Relaxed point defects in NiSi64 (R-3m)

Each is one defect in a periodic cell, named by the atoms that it adds and removes. Nearby atoms may have rearranged, and its site needn't be the most stable one. Unless it was free, the lattice is the bulk crystal's, which may come from another functional.

One Si vacancy (NiSi63, charge -1, atomic moments summing to 1.6 μB), relaxed in r2SCAN:
64
Lattice="-7.7048 4.4484 6.3027 -7.7048 -4.4484 -6.3027 0 -8.8968 6.3027" pbc="T T T"
Si -7.735 -6.651 -3.556
Si -5.808 -3.334 -3.585
Si -9.665 -3.318 -3.544
Si -7.731 -4.426 -2.759
Si -7.701 -11.141 -0.382
Si -9.65 -7.766 -0.383
Si -5.812 -7.779 -0.392
Si -11.583 -4.395 -0.376
Si -7.736 -4.428 -0.395
Si -3.881 -4.428 -0.391
Ni -13.516 -1.132 -0.408
Si -9.68 -1.098 -0.383
Si -5.812 -1.091 -0.403
Si -1.937 -1.103 -0.383
Si -7.735 -8.904 0.39
Si -9.666 -5.536 0.397
Si -5.81 -5.547 0.397
Si -11.654 -2.154 0.379
Si -7.739 -2.2 0.402
Si -3.883 -2.198 0.401
Si -11.59 -2.202 2.745
Si -11.599 -8.883 2.768
Si -7.735 -8.889 2.754
Si -3.888 -8.889 2.754
Si -13.517 -5.543 2.76
Si -9.667 -5.543 2.761
Si -5.808 -5.54 2.762
Si -1.954 -5.541 2.759
Si -7.735 -2.192 2.767
Si -3.883 -2.19 2.766
Si -9.661 1.132 2.762
Si -5.809 1.169 2.771
Si -5.811 -10.012 3.539
Si -7.737 -6.658 3.549
Si -3.88 -6.658 3.55
Si -13.514 -3.313 3.546
Si -9.663 -3.312 3.55
Si -11.593 0.021 3.548
Si -9.665 -9.988 3.555
Si -11.592 -6.656 3.559
Si -5.809 -3.309 3.554
Si -1.959 -3.313 3.553
Si -7.727 0.038 3.561
Si -3.893 0.038 3.563
Si -11.619 -6.689 5.921
Si -7.735 -6.654 5.916
Si -3.883 -6.655 5.915
Si -9.674 -3.32 5.917
Si -5.81 -3.301 5.918
Si -7.738 0.055 5.925
Si -13.511 -7.91 6.654
Si -9.667 -7.765 6.7
Si -5.809 -7.768 6.709
Si -1.95 -7.766 6.697
Si -11.592 -4.453 6.694
Si -7.736 -4.423 6.704
Si -3.884 -4.424 6.701
Si -9.655 -1.09 6.698
Si -5.809 -1.067 6.699
Si -7.669 2.292 6.686
Si -7.721 -4.438 9.072
Si -9.66 -5.536 9.858
Si -5.806 -5.526 9.931
Si -7.736 -2.21 9.861

One Si vacancy (NiSi63, charge +1, atomic moments summing to 0.5 μB), loosely relaxed in r2SCAN:
64
Lattice="-7.7048 4.4484 6.3027 -7.7048 -4.4484 -6.3027 0 -8.8968 6.3027" pbc="T T T"
Si -7.675 -6.633 -3.57
Si -5.806 -3.35 -3.582
Si -9.644 -3.33 -3.538
Si -7.715 -4.431 -2.75
Si -7.731 -11.098 -0.386
Si -9.633 -7.788 -0.378
Si -5.787 -7.777 -0.385
Si -11.555 -4.501 -0.395
Si -7.708 -4.444 -0.39
Si -3.855 -4.438 -0.404
Si -9.628 -1.092 -0.391
Si -5.769 -1.094 -0.391
Si -1.913 -1.064 -0.42
Si -7.71 -8.87 0.419
Si -9.613 -5.574 0.414
Si -5.78 -5.549 0.403
Si -7.69 -2.231 0.419
Si -3.842 -2.227 0.41
Si -11.403 -2.357 0.463
Si -3.903 -8.878 2.748
Si -11.587 -8.887 2.827
Si -7.722 -8.894 2.775
Si -13.498 -5.557 2.772
Si -9.64 -5.562 2.773
Si -5.797 -5.548 2.765
Si -1.956 -5.534 2.754
Si -11.573 -2.218 2.794
Si -7.706 -2.216 2.777
Si -3.855 -2.214 2.766
Si -9.643 1.118 2.771
Si -5.798 1.132 2.804
Si -5.801 -10.014 3.544
Si -1.924 -3.314 3.539
Si -11.579 0.02 3.536
Si -9.647 -10.003 3.556
Si -11.571 -6.655 3.566
Si -7.714 -6.667 3.569
Si -3.876 -6.656 3.551
Si -13.498 -3.333 3.561
Si -9.615 -3.344 3.569
Si -5.782 -3.33 3.567
Si -7.719 0.008 3.559
Si -3.861 0.009 3.553
Si -11.609 -6.702 5.913
Si -7.731 -6.68 5.936
Si -3.887 -6.655 5.915
Si -9.64 -3.33 5.946
Si -5.79 -3.332 5.935
Si -7.692 0.037 5.91
Si -13.553 -7.842 6.651
Si -9.67 -7.774 6.718
Si -5.795 -7.765 6.73
Si -1.954 -7.745 6.707
Si -11.58 -4.457 6.699
Si -7.701 -4.459 6.721
Si -3.878 -4.447 6.73
Si -9.631 -1.082 6.7
Si -5.793 -1.108 6.717
Si -7.639 2.285 6.655
Si -7.748 -4.426 9.12
Si -9.689 -5.542 9.834
Si -7.739 -2.185 9.862
Si -5.815 -5.553 9.954
Ni -7.123 -4.814 11.666

One Si vacancy (NiSi63), relaxed in HSE06:
64
Lattice="-7.7048 4.4484 6.3027 -7.7048 -4.4484 -6.3027 0 -8.8968 6.3027" pbc="T T T"
Si -7.668 -6.636 -3.575
Si -5.804 -3.322 -3.6
Si -9.64 -3.335 -3.542
Si -7.703 -4.424 -2.754
Si -7.706 -11.045 -0.352
Si -9.641 -7.763 -0.376
Si -5.79 -7.762 -0.382
Si -11.551 -4.505 -0.395
Si -7.708 -4.436 -0.39
Si -3.846 -4.435 -0.41
Si -9.689 -1.116 -0.393
Si -5.768 -1.093 -0.391
Si -1.869 -1.06 -0.437
Si -7.727 -8.835 0.423
Si -9.618 -5.562 0.418
Si -5.774 -5.534 0.403
Si -11.592 -2.323 0.359
Si -7.714 -2.215 0.413
Si -3.812 -2.216 0.401
Si -3.909 -8.876 2.745
Si -11.596 -2.22 2.733
Si -11.587 -8.896 2.834
Si -7.723 -8.879 2.781
Si -13.501 -5.561 2.772
Si -9.646 -5.559 2.779
Si -5.795 -5.549 2.767
Si -1.944 -5.541 2.763
Si -7.716 -2.216 2.774
Si -3.851 -2.224 2.76
Si -9.656 1.11 2.76
Si -5.788 1.118 2.797
Si -5.805 -10.008 3.547
Si -1.918 -3.313 3.541
Si -11.593 0.012 3.525
Si -9.641 -10.004 3.557
Si -11.576 -6.658 3.58
Si -7.716 -6.656 3.579
Si -3.871 -6.654 3.555
Si -13.495 -3.331 3.563
Si -9.638 -3.331 3.561
Si -5.787 -3.33 3.561
Si -7.722 0.013 3.556
Si -3.854 -0.005 3.551
Si -11.627 -6.686 5.934
Si -7.728 -6.684 5.944
Si -3.874 -6.657 5.92
Si -9.639 -3.33 5.949
Si -5.79 -3.343 5.932
Si -7.692 0.018 5.912
Si -13.56 -7.833 6.647
Si -7.57 2.253 6.649
Si -9.68 -7.782 6.706
Si -5.786 -7.772 6.731
Si -1.928 -7.736 6.702
Si -11.582 -4.446 6.697
Si -3.874 -4.443 6.737
Si -9.628 -1.088 6.707
Si -5.787 -1.121 6.715
Si -7.695 -4.463 6.751
Si -7.742 -4.445 9.164
Si -9.701 -5.549 9.826
Si -7.73 -2.187 9.891
Si -5.776 -5.6 10.003
Ni -7.044 -4.894 11.684

One Si vacancy (NiSi63, charge -1, atomic moments summing to 1.7 μB), loosely relaxed in HSE06:
64
Lattice="-7.7048 4.4484 6.3027 -7.7048 -4.4484 -6.3027 0 -8.8968 6.3027" pbc="T T T"
Si -7.734 -6.65 -3.555
Si -5.81 -3.323 -3.591
Si -9.658 -3.317 -3.54
Si -7.724 -4.425 -2.754
Si -7.697 -11.129 -0.376
Si -9.652 -7.77 -0.387
Si -5.809 -7.776 -0.387
Si -11.582 -4.403 -0.377
Si -7.738 -4.43 -0.39
Si -3.883 -4.431 -0.392
Ni -13.514 -1.153 -0.418
Si -9.67 -1.097 -0.385
Si -5.807 -1.085 -0.401
Si -1.951 -1.093 -0.385
Si -7.735 -8.894 0.395
Si -9.666 -5.542 0.398
Si -5.811 -5.544 0.397
Si -11.634 -2.165 0.385
Si -7.73 -2.201 0.403
Si -3.886 -2.204 0.404
Si -11.6 -8.882 2.766
Si -7.732 -8.886 2.758
Si -3.885 -8.886 2.76
Si -13.513 -5.542 2.765
Si -9.663 -5.54 2.761
Si -5.814 -5.541 2.759
Si -1.956 -5.544 2.763
Si -11.589 -2.204 2.751
Si -7.734 -2.192 2.765
Si -3.886 -2.195 2.766
Si -9.665 1.128 2.758
Si -5.807 1.156 2.765
Si -5.809 -10.006 3.543
Si -7.738 -6.656 3.55
Si -3.887 -6.655 3.547
Si -1.959 -3.313 3.549
Si -11.6 0.023 3.547
Si -9.664 -9.984 3.553
Si -11.586 -6.654 3.561
Si -13.515 -3.31 3.553
Si -9.658 -3.311 3.554
Si -5.811 -3.312 3.551
Si -7.73 0.037 3.562
Si -3.886 0.034 3.561
Si -11.626 -6.681 5.925
Si -7.738 -6.655 5.913
Si -3.88 -6.655 5.91
Si -9.673 -3.318 5.921
Si -5.809 -3.307 5.914
Si -7.737 0.044 5.927
Si -13.514 -7.913 6.649
Si -9.672 -7.761 6.695
Si -5.809 -7.761 6.705
Si -1.947 -7.758 6.7
Si -11.589 -4.447 6.7
Si -7.735 -4.425 6.699
Si -3.884 -4.426 6.701
Si -9.658 -1.089 6.703
Si -5.807 -1.076 6.703
Si -7.691 2.284 6.685
Si -7.729 -4.43 9.067
Si -9.658 -5.54 9.856
Si -5.813 -5.531 9.906
Si -7.735 -2.204 9.866

One Si vacancy (NiSi63, charge +2), loosely relaxed in HSE06:
64
Lattice="-7.7048 4.4484 6.3027 -7.7048 -4.4484 -6.3027 0 -8.8968 6.3027" pbc="T T T"
Si -7.679 -6.626 -3.551
Si -5.805 -3.375 -3.588
Si -9.639 -3.328 -3.534
Si -7.718 -4.427 -2.737
Si -7.757 -11.127 -0.414
Si -9.637 -7.798 -0.389
Si -5.788 -7.785 -0.378
Si -11.573 -4.5 -0.403
Si -7.712 -4.457 -0.382
Si -3.861 -4.45 -0.391
Si -9.596 -1.061 -0.402
Si -5.783 -1.097 -0.4
Si -1.957 -1.063 -0.388
Si -7.706 -8.889 0.414
Si -9.619 -5.575 0.42
Si -5.785 -5.558 0.411
Si -7.688 -2.248 0.431
Si -3.873 -2.242 0.421
Si -11.252 -2.395 0.542
Si -11.571 -8.886 2.819
Si -7.708 -8.898 2.767
Si -3.883 -8.88 2.761
Si -13.492 -5.551 2.776
Si -9.638 -5.567 2.774
Si -5.798 -5.552 2.766
Si -1.964 -5.538 2.755
Si -11.577 -2.2 2.839
Si -7.696 -2.206 2.783
Si -3.86 -2.204 2.775
Si -9.635 1.128 2.776
Si -5.8 1.141 2.8
Si -9.633 -10.004 3.547
Si -5.788 -10.025 3.53
Si -1.929 -3.316 3.53
Si -3.862 0.026 3.546
Si -11.569 -6.658 3.557
Si -7.711 -6.672 3.56
Si -3.88 -6.656 3.553
Si -13.505 -3.335 3.569
Si -9.6 -3.347 3.556
Si -5.777 -3.333 3.559
Si -11.568 0.041 3.555
Si -7.715 0.019 3.56
Si -11.601 -6.723 5.901
Si -7.725 -6.671 5.921
Si -3.894 -6.648 5.912
Si -9.658 -3.333 5.934
Si -5.786 -3.317 5.919
Si -7.697 0.044 5.908
Si -13.552 -7.877 6.633
Si -9.653 -7.756 6.726
Si -5.8 -7.764 6.723
Si -1.978 -7.745 6.715
Si -11.587 -4.472 6.711
Si -7.702 -4.446 6.687
Si -3.885 -4.441 6.727
Si -9.632 -1.085 6.705
Si -5.805 -1.1 6.728
Si -7.685 2.294 6.682
Si -7.748 -4.405 9.079
Si -7.739 -2.177 9.84
Si -9.666 -5.542 9.855
Si -5.817 -5.522 9.919
Ni -7.18 -4.798 11.639

One Si vacancy (NiSi63, charge -2), loosely relaxed in HSE06:
64
Lattice="-7.7048 4.4484 6.3027 -7.7048 -4.4484 -6.3027 0 -8.8968 6.3027" pbc="T T T"
Si -7.552 -6.649 -3.6
Si -5.793 -3.314 -3.575
Si -9.656 -3.344 -3.543
Si -7.697 -4.435 -2.755
Si -9.62 -7.773 -0.43
Si -11.571 -4.482 -0.354
Si -7.721 -4.427 -0.389
Si -3.818 -4.421 -0.377
Si -5.791 -1.09 -0.393
Si -1.742 -1.045 -0.431
Si -7.686 -11.159 -0.35
Si -5.796 -7.792 -0.311
Si -9.903 -1.146 -0.347
Si -7.737 -8.913 0.42
Si -9.629 -5.566 0.408
Si -5.774 -5.527 0.403
Si -7.811 -2.188 0.391
Si -3.751 -2.171 0.364
Si -11.953 -2.318 0.502
Si -3.893 -8.887 2.748
Si -3.817 -2.191 2.73
Si -11.662 -8.93 2.775
Si -7.768 -8.921 2.791
Si -13.495 -5.584 2.788
Si -9.658 -5.567 2.778
Si -5.801 -5.547 2.761
Si -1.918 -5.547 2.763
Si -11.579 -2.252 2.819
Si -7.709 -2.184 2.755
Si -9.649 1.123 2.782
Si -5.798 1.198 2.769
Si -3.867 -6.653 3.542
Si -9.62 -3.321 3.548
Si -5.763 -3.306 3.518
Si -1.857 -3.291 3.478
Si -9.725 -10.015 3.584
Si -5.811 -10.007 3.555
Si -11.578 -6.704 3.581
Si -7.73 -6.681 3.559
Si -11.585 0.011 3.563
Si -7.689 0.044 3.572
Si -3.89 0.026 3.57
Si -13.472 -3.367 3.656
Si -11.656 -6.71 5.949
Si -7.756 -6.696 5.921
Si -3.888 -6.642 5.908
Si -5.795 -3.366 5.884
Si -9.651 -3.281 5.901
Si -7.589 0.11 5.941
Si -13.519 -7.981 6.684
Si -9.708 -7.8 6.715
Si -5.802 -7.77 6.714
Si -1.965 -7.753 6.688
Si -11.566 -4.453 6.704
Si -7.752 -4.44 6.653
Si -3.863 -4.426 6.697
Si -5.777 -1.174 6.714
Si -9.555 -1.03 6.706
Si -6.814 2.29 6.703
Si -7.721 -4.471 9.001
Si -9.668 -5.52 9.837
Si -7.72 -2.256 9.875
Si -5.888 -5.536 9.996
Ni -7.199 -4.886 11.78

One Si vacancy (NiSi63, charge +1, atomic moments summing to 0.6 μB), loosely relaxed in HSE06:
64
Lattice="-7.7048 4.4484 6.3027 -7.7048 -4.4484 -6.3027 0 -8.8968 6.3027" pbc="T T T"
Si -7.675 -6.634 -3.572
Si -5.805 -3.33 -3.587
Si -9.64 -3.332 -3.541
Si -7.709 -4.426 -2.752
Si -7.702 -11.085 -0.364
Si -9.641 -7.773 -0.38
Si -5.792 -7.772 -0.379
Si -11.58 -4.497 -0.41
Si -7.716 -4.443 -0.393
Si -3.86 -4.441 -0.395
Si -9.632 -1.061 -0.408
Si -5.777 -1.09 -0.404
Si -1.913 -1.065 -0.406
Si -7.72 -8.861 0.417
Si -9.628 -5.556 0.416
Si -5.787 -5.545 0.405
Si -7.702 -2.229 0.417
Si -3.847 -2.225 0.412
Si -11.369 -2.362 0.477
Si -11.591 -8.892 2.827
Si -7.718 -8.882 2.771
Si -3.89 -8.871 2.759
Si -13.501 -5.561 2.771
Si -9.653 -5.564 2.774
Si -5.798 -5.549 2.765
Si -1.948 -5.539 2.765
Si -11.596 -2.197 2.807
Si -7.712 -2.218 2.773
Si -3.859 -2.219 2.766
Si -9.643 1.121 2.771
Si -5.801 1.111 2.777
Si -9.642 -10.002 3.541
Si -5.796 -10.007 3.537
Si -1.925 -3.312 3.539
Si -11.584 0.043 3.548
Si -3.861 0.009 3.537
Si -11.58 -6.659 3.576
Si -7.718 -6.659 3.565
Si -3.873 -6.649 3.557
Si -13.507 -3.339 3.566
Si -9.624 -3.341 3.561
Si -5.786 -3.331 3.562
Si -7.723 0.006 3.555
Si -11.623 -6.689 5.927
Si -7.725 -6.676 5.928
Si -3.875 -6.654 5.919
Si -9.657 -3.33 5.945
Si -5.79 -3.332 5.926
Si -7.711 0.013 5.906
Si -13.528 -7.875 6.658
Si -5.791 -7.769 6.715
Si -9.671 -7.749 6.72
Si -1.937 -7.74 6.705
Si -11.585 -4.455 6.709
Si -7.702 -4.453 6.713
Si -3.878 -4.441 6.732
Si -9.64 -1.093 6.711
Si -5.805 -1.112 6.719
Si -7.631 2.242 6.654
Si -7.734 -4.426 9.114
Si -9.676 -5.543 9.842
Si -5.797 -5.599 9.943
Si -7.732 -2.187 9.881
Ni -7.067 -4.864 11.679

Cu in place of one Ni atom (CuNiSi128, charge -1), relaxed in r2SCAN:
130
Lattice="-7.7048 -13.3452 0 -15.4097 0 0 0 -8.8968 -12.6054" pbc="T T T"
Si -21.177 -21.126 -12.21
Si -17.336 -21.128 -12.215
Si -13.478 -21.135 -12.219
Si -9.632 -21.133 -12.211
Si -19.262 -17.791 -12.218
Si -15.409 -17.794 -12.199
Si -11.552 -17.796 -12.219
Si -7.695 -17.752 -12.197
Si -17.336 -14.459 -12.217
Si -13.486 -14.459 -12.214
Si -9.629 -14.462 -12.214
Si -5.783 -14.458 -12.213
Si -3.896 -11.161 -12.188
Si -15.412 -11.13 -12.209
Si -11.521 -11.146 -12.197
Si -7.703 -11.124 -12.213
Si -19.272 -17.797 -9.861
Si -11.55 -17.8 -9.861
Si -9.632 -14.455 -9.851
Si -5.787 -14.454 -9.851
Si -17.338 -14.448 -9.86
Si -13.487 -14.448 -9.858
Si -7.708 -11.122 -9.85
Si -9.64 -7.787 -9.859
Si -5.77 -7.788 -9.861
Si -15.41 -17.794 -9.827
Si -7.705 -17.793 -9.836
Si -15.414 -11.119 -9.845
Si -11.561 -11.119 -9.834
Si -3.856 -11.125 -9.83
Si -13.486 -7.781 -9.846
Si -1.932 -7.781 -9.849
Si -21.187 -18.91 -9.058
Si -17.349 -18.912 -9.074
Si -13.467 -18.915 -9.075
Si -9.628 -18.91 -9.057
Si -19.261 -15.57 -9.082
Si -15.411 -15.556 -9.074
Si -11.559 -15.572 -9.082
Si -7.707 -15.575 -9.063
Si -17.331 -12.232 -9.057
Si -13.488 -12.233 -9.057
Si -9.632 -12.234 -9.06
Si -5.778 -12.231 -9.061
Si -15.412 -8.894 -9.063
Si -11.559 -8.893 -9.058
Si -7.703 -8.894 -9.081
Si -3.848 -8.898 -9.058
Si -19.275 -15.561 -6.721
Si -11.552 -15.562 -6.722
Si -7.709 -15.581 -6.705
Si -15.415 -15.521 -6.716
Si -17.335 -12.232 -6.693
Si -13.487 -12.233 -6.69
Si -9.637 -12.23 -6.699
Si -5.771 -12.224 -6.705
Si -15.411 -8.896 -6.697
Si -11.558 -8.894 -6.69
Si -7.708 -8.905 -6.722
Si -3.852 -8.899 -6.692
Si -13.483 -5.561 -6.692
Si -9.675 -5.579 -6.717
Si -5.734 -5.586 -6.716
Si -1.925 -5.56 -6.692
Ni -15.41 -17.793 -6.309
Si -7.697 -13.35 -5.957
Si -21.185 -16.681 -5.913
Si -17.38 -16.655 -5.886
Si -13.439 -16.663 -5.885
Si -9.637 -16.681 -5.914
Si -19.261 -13.346 -5.913
Si -15.409 -13.336 -5.877
Si -11.556 -13.349 -5.91
Si -17.333 -10.011 -5.909
Si -13.483 -10.009 -5.908
Si -9.627 -10.008 -5.911
Si -5.78 -10.004 -5.915
Si -15.407 -6.673 -5.909
Si -11.564 -6.678 -5.877
Si -7.699 -6.72 -5.885
Si -3.839 -6.681 -5.88
Si -7.707 -13.341 -3.596
Si -5.782 -9.996 -3.551
Si -13.481 -3.333 -3.55
Si -19.261 -13.346 -3.55
Si -15.409 -13.347 -3.517
Si -11.559 -13.347 -3.545
Si -17.338 -10.007 -3.543
Si -13.483 -10.008 -3.542
Si -9.629 -10.004 -3.547
Si -15.411 -6.668 -3.543
Si -11.556 -6.672 -3.517
Si -7.705 -6.688 -3.528
Si -3.854 -6.671 -3.518
Si -9.648 -3.325 -3.528
Si -5.764 -3.328 -3.528
Si -1.937 -3.335 -3.549
Si -21.176 -14.462 -2.766
Si -9.635 -14.464 -2.759
Si -19.266 -11.119 -2.762
Si -15.408 -11.119 -2.752
Si -11.552 -11.123 -2.758
Si -7.698 -11.112 -2.764
Si -17.331 -7.786 -2.754
Si -13.485 -7.786 -2.752
Si -15.412 -4.442 -2.76
Si -7.705 -4.448 -2.776
Si -17.342 -14.454 -2.745
Si -13.474 -14.456 -2.744
Si -9.627 -7.793 -2.746
Si -5.775 -7.788 -2.745
Si -11.563 -4.444 -2.746
Si -3.846 -4.448 -2.744
Cu -7.721 -13.381 -1.196
Si -19.261 -11.114 -0.394
Si -15.409 -11.121 -0.39
Si -11.557 -11.122 -0.392
Si -7.707 -11.086 -0.379
Si -17.338 -7.783 -0.392
Si -13.484 -7.785 -0.39
Si -9.633 -7.779 -0.389
Si -5.775 -7.771 -0.387
Si -15.415 -4.451 -0.393
Si -11.558 -4.463 -0.387
Si -3.864 -4.465 -0.385
Si -7.708 -4.449 -0.403
Si -13.445 -1.132 -0.374
Si -9.623 -1.107 -0.387
Si -5.789 -1.115 -0.388
Si -1.98 -1.137 -0.369

Cu in place of one Ni atom (CuNiSi128, charge +1), loosely relaxed in r2SCAN:
130
Lattice="-7.7048 -13.3452 0 -15.4097 0 0 0 -8.8968 -12.6054" pbc="T T T"
Si -21.162 -21.117 -12.207
Si -17.335 -21.126 -12.215
Si -13.483 -21.126 -12.216
Si -9.656 -21.113 -12.209
Si -19.258 -17.795 -12.217
Si -15.409 -17.792 -12.197
Si -11.56 -17.794 -12.217
Si -7.703 -17.73 -12.166
Si -17.333 -14.456 -12.218
Si -13.484 -14.455 -12.217
Si -9.62 -14.455 -12.213
Si -5.783 -14.453 -12.212
Si -11.491 -11.156 -12.162
Si -15.406 -11.146 -12.208
Si -7.7 -11.127 -12.213
Si -3.906 -11.15 -12.167
Si -19.264 -17.793 -9.86
Si -11.556 -17.794 -9.861
Si -17.335 -14.451 -9.861
Si -13.486 -14.451 -9.86
Si -9.63 -14.456 -9.851
Si -7.703 -11.119 -9.851
Si -9.636 -7.782 -9.858
Si -5.774 -7.782 -9.86
Si -15.41 -17.79 -9.829
Si -7.705 -17.79 -9.811
Si -5.779 -14.454 -9.849
Si -15.409 -11.115 -9.843
Si -11.555 -11.121 -9.809
Si -3.853 -11.12 -9.812
Si -13.487 -7.785 -9.842
Si -1.922 -7.785 -9.843
Si -21.179 -18.907 -9.057
Si -17.345 -18.91 -9.074
Si -13.471 -18.911 -9.076
Si -9.637 -18.907 -9.056
Si -19.258 -15.569 -9.082
Si -15.408 -15.554 -9.074
Si -11.559 -15.57 -9.084
Si -7.703 -15.56 -9.053
Si -17.328 -12.237 -9.056
Si -13.487 -12.238 -9.054
Si -9.619 -12.238 -9.054
Si -5.784 -12.236 -9.052
Si -15.408 -8.897 -9.062
Si -11.554 -8.89 -9.055
Si -7.703 -8.893 -9.084
Si -3.852 -8.89 -9.057
Si -19.271 -15.562 -6.727
Si -11.555 -15.564 -6.728
Si -7.707 -15.567 -6.69
Si -15.415 -15.519 -6.718
Si -17.332 -12.234 -6.691
Si -13.489 -12.231 -6.689
Si -9.632 -12.23 -6.691
Si -5.78 -12.229 -6.689
Si -15.411 -8.893 -6.699
Si -11.56 -8.889 -6.69
Si -7.707 -8.9 -6.728
Si -3.851 -8.891 -6.691
Si -13.479 -5.561 -6.691
Si -9.675 -5.578 -6.719
Si -5.734 -5.585 -6.719
Si -1.929 -5.56 -6.691
Ni -15.409 -17.792 -6.306
Si -21.184 -16.679 -5.919
Si -17.379 -16.654 -5.89
Si -13.44 -16.661 -5.89
Si -9.637 -16.678 -5.919
Si -19.261 -13.348 -5.918
Si -15.408 -13.338 -5.881
Si -11.557 -13.349 -5.92
Si -7.705 -13.344 -5.912
Si -17.332 -10.008 -5.916
Si -13.485 -10.006 -5.915
Si -9.627 -10.004 -5.92
Si -5.782 -10.002 -5.919
Si -15.407 -6.673 -5.916
Si -11.561 -6.675 -5.88
Si -7.699 -6.719 -5.891
Si -3.841 -6.677 -5.882
Si -19.251 -13.339 -3.555
Si -11.573 -13.337 -3.557
Si -17.333 -10.003 -3.554
Si -13.492 -10.002 -3.553
Si -9.643 -9.996 -3.557
Si -5.771 -9.996 -3.556
Si -15.411 -6.675 -3.553
Si -13.48 -3.347 -3.555
Si -1.932 -3.346 -3.555
Si -15.412 -13.34 -3.524
Si -7.708 -13.341 -3.535
Si -11.561 -6.671 -3.524
Si -7.705 -6.684 -3.535
Si -3.851 -6.672 -3.525
Si -9.642 -3.328 -3.533
Si -5.769 -3.328 -3.535
Si -21.165 -14.47 -2.768
Si -9.656 -14.469 -2.769
Si -19.258 -11.117 -2.78
Si -15.41 -11.114 -2.754
Si -11.562 -11.115 -2.781
Si -7.706 -11.091 -2.767
Si -17.33 -7.786 -2.755
Si -13.488 -7.785 -2.753
Si -15.409 -4.451 -2.78
Si -7.703 -4.449 -2.779
Si -17.336 -14.458 -2.747
Si -13.483 -14.457 -2.75
Si -9.629 -7.783 -2.748
Si -5.778 -7.784 -2.746
Si -11.555 -4.446 -2.747
Si -3.853 -4.448 -2.747
Cu -7.692 -13.348 -0.831
Si -19.251 -11.112 -0.423
Si -15.412 -11.111 -0.393
Si -11.573 -11.11 -0.424
Si -7.708 -11.025 -0.387
Si -17.331 -7.784 -0.393
Si -13.491 -7.784 -0.392
Si -9.642 -7.78 -0.39
Si -5.769 -7.778 -0.388
Si -15.41 -4.459 -0.423
Si -11.555 -4.459 -0.389
Si -3.854 -4.456 -0.389
Si -7.704 -4.445 -0.412
Si -13.393 -1.162 -0.385
Si -2.009 -1.154 -0.388
Si -9.619 -1.102 -0.39
Si -5.787 -1.102 -0.392
